Relaxed structures from a DFT study of Hf(CH3)Cp adsorbed on Hf/N-terminated HfN(100)

They can include metastable forms and reference structures, such as a clean host or a free molecule. Learned potentials proposed many of the starting structures, and made any amorphous part.

A slab (C6H8Hf41N40), relaxed in rev-vdW-DF2 with the first 40 atoms held:
95
Lattice="10.1277 0 0 0 10.1277 0 0 0 25" pbc="T T F"
N 0.01 0 6
Hf 5.074 0 6
N 3.048 1.013 6
Hf 8.112 1.013 6
Hf 1.023 2.026 6
N 6.087 2.026 6
Hf 4.061 3.038 6
N 9.125 3.038 6
N 2.035 4.051 6
Hf 7.099 4.051 6
Hf 0.01 5.064 6
N 5.074 5.064 6
Hf 3.048 6.077 6
N 8.112 6.077 6
N 1.023 7.089 6
Hf 6.087 7.089 6
N 4.061 8.102 6
Hf 9.125 8.102 6
Hf 2.035 9.115 6
N 7.099 9.115 6
Hf 0.01 0 8.265
N 5.074 0 8.265
Hf 3.048 1.013 8.265
N 8.112 1.013 8.265
N 1.023 2.026 8.265
Hf 6.087 2.026 8.265
N 4.061 3.038 8.265
Hf 9.125 3.038 8.265
Hf 2.035 4.051 8.265
N 7.099 4.051 8.265
N 0.01 5.064 8.265
Hf 5.074 5.064 8.265
N 3.048 6.077 8.265
Hf 8.112 6.077 8.265
Hf 1.023 7.089 8.265
N 6.087 7.089 8.265
Hf 4.061 8.102 8.265
N 9.125 8.102 8.265
N 2.035 9.115 8.265
Hf 7.099 9.115 8.265
Hf 8.121 1.003 10.52
Hf 1.029 1.998 10.524
Hf 4.054 3.02 10.521
Hf 7.098 4.048 10.52
Hf 0.014 5.076 10.526
Hf 3.043 6.098 10.526
Hf 6.074 7.093 10.518
Hf 9.146 8.107 10.527
Hf 5.047 10.121 10.525
N 3.046 1.011 10.552
N 6.086 2.017 10.553
N 9.131 3.04 10.56
N 2.035 4.047 10.553
N 5.067 5.059 10.558
N 8.109 6.08 10.553
N 1.027 7.096 10.556
N 4.056 8.106 10.566
Hf 2.036 9.117 10.622
N 7.097 9.113 10.56
N 0.013 10.121 10.566
Hf 6.1 2.025 12.699
Hf 9.115 3.047 12.707
Hf 2.035 4.047 12.688
Hf 5.081 5.047 12.704
Hf 8.094 6.071 12.7
Hf 7.096 9.111 12.707
N 5.098 0.003 12.808
Hf 10.071 0.029 12.807
Hf 3.063 1.038 12.829
N 1.007 2.048 12.807
N 4.07 3.055 12.817
N 7.097 4.047 12.847
N -0.001 5.041 12.83
N 3.057 6.041 12.81
Hf 1 7.05 12.788
Hf 4.121 8.061 12.807
N 9.095 8.087 12.81
N 2.042 9.128 12.794
N 8.095 1.018 12.864
N 6.098 7.077 12.863
Hf 2.034 9.112 14.901
H 3.51 1.931 15
H 0.531 6.169 14.959
C 3.036 0.986 15.339
C 0.963 7.003 15.535
H 3.058 6.276 15.94
H 3.804 0.507 15.986
H 2.196 1.316 15.991
H 9.278 8.273 15.966
C 2.258 6.976 16.163
C 0.19 8.037 16.174
C 2.265 7.97 17.173
C 1.002 8.617 17.181
H 3.112 8.217 17.811
H 0.714 9.444 17.828

A slab (C6H8Hf41N40), relaxed in rev-vdW-DF2 with the first 40 atoms held:
95
Lattice="10.1277 0 0 0 10.1277 0 0 0 25" pbc="T T F"
N 0.01 0 6
Hf 5.074 0 6
N 3.048 1.013 6
Hf 8.112 1.013 6
Hf 1.023 2.026 6
N 6.087 2.026 6
Hf 4.061 3.038 6
N 9.125 3.038 6
N 2.035 4.051 6
Hf 7.099 4.051 6
Hf 0.01 5.064 6
N 5.074 5.064 6
Hf 3.048 6.077 6
N 8.112 6.077 6
N 1.023 7.089 6
Hf 6.087 7.089 6
N 4.061 8.102 6
Hf 9.125 8.102 6
Hf 2.035 9.115 6
N 7.099 9.115 6
Hf 0.01 0 8.265
N 5.074 0 8.265
Hf 3.048 1.013 8.265
N 8.112 1.013 8.265
N 1.023 2.026 8.265
Hf 6.087 2.026 8.265
N 4.061 3.038 8.265
Hf 9.125 3.038 8.265
Hf 2.035 4.051 8.265
N 7.099 4.051 8.265
N 0.01 5.064 8.265
Hf 5.074 5.064 8.265
N 3.048 6.077 8.265
Hf 8.112 6.077 8.265
Hf 1.023 7.089 8.265
N 6.087 7.089 8.265
Hf 4.061 8.102 8.265
N 9.125 8.102 8.265
N 2.035 9.115 8.265
Hf 7.099 9.115 8.265
Hf 5.106 0.007 10.516
Hf 8.112 1.006 10.536
Hf 1.012 2.014 10.521
Hf 4.084 3.021 10.513
N 9.132 3.045 10.543
N 2.04 4.049 10.547
Hf 7.102 4.035 10.534
Hf 10.122 5.103 10.52
Hf 3.027 6.079 10.507
N 1.02 7.093 10.548
Hf 6.113 7.095 10.509
Hf 2.003 9.102 10.517
N 0.005 0.009 10.572
N 3.053 1.002 10.55
N 6.103 2.014 10.601
N 5.064 5.07 10.56
N 8.111 6.085 10.572
N 4.059 8.099 10.552
Hf 9.114 8.119 10.609
N 7.098 9.122 10.599
Hf 3.053 1.01 12.685
Hf 9.175 3.142 12.689
Hf 2.054 4.034 12.685
Hf 5.06 5.057 12.704
Hf 4.026 8.092 12.68
N 8.216 1.06 12.8
N 1.034 2.037 12.829
N 7.082 4.021 12.841
N 0.025 5.067 12.817
Hf 8.046 6.04 12.797
N 3.059 6.055 12.832
Hf 1.058 7.049 12.817
N 6.022 7.063 12.794
N 9.112 8.13 12.786
N 2.074 9.119 12.819
Hf 0.13 10.12 12.836
N 5.016 10.083 12.761
Hf 5.995 2.009 12.872
N 4.056 3.027 12.865
Hf 6.981 9.015 12.918
C 8.326 1.319 14.302
H 8.629 2.39 14.585
C 6.921 1.063 14.819
Hf 9.193 8.102 14.908
C 9.327 0.357 15.048
H 1.839 6.325 15.223
C 7.134 9.672 15.241
C 0.9 6.883 15.363
H 0.043 0.887 15.523
H 6.724 1.636 15.75
H 0.188 6.145 15.826
H 6.275 9.272 15.804
C 8.431 9.737 16.041
H 1.138 7.647 16.144
H 8.397 10.116 17.072
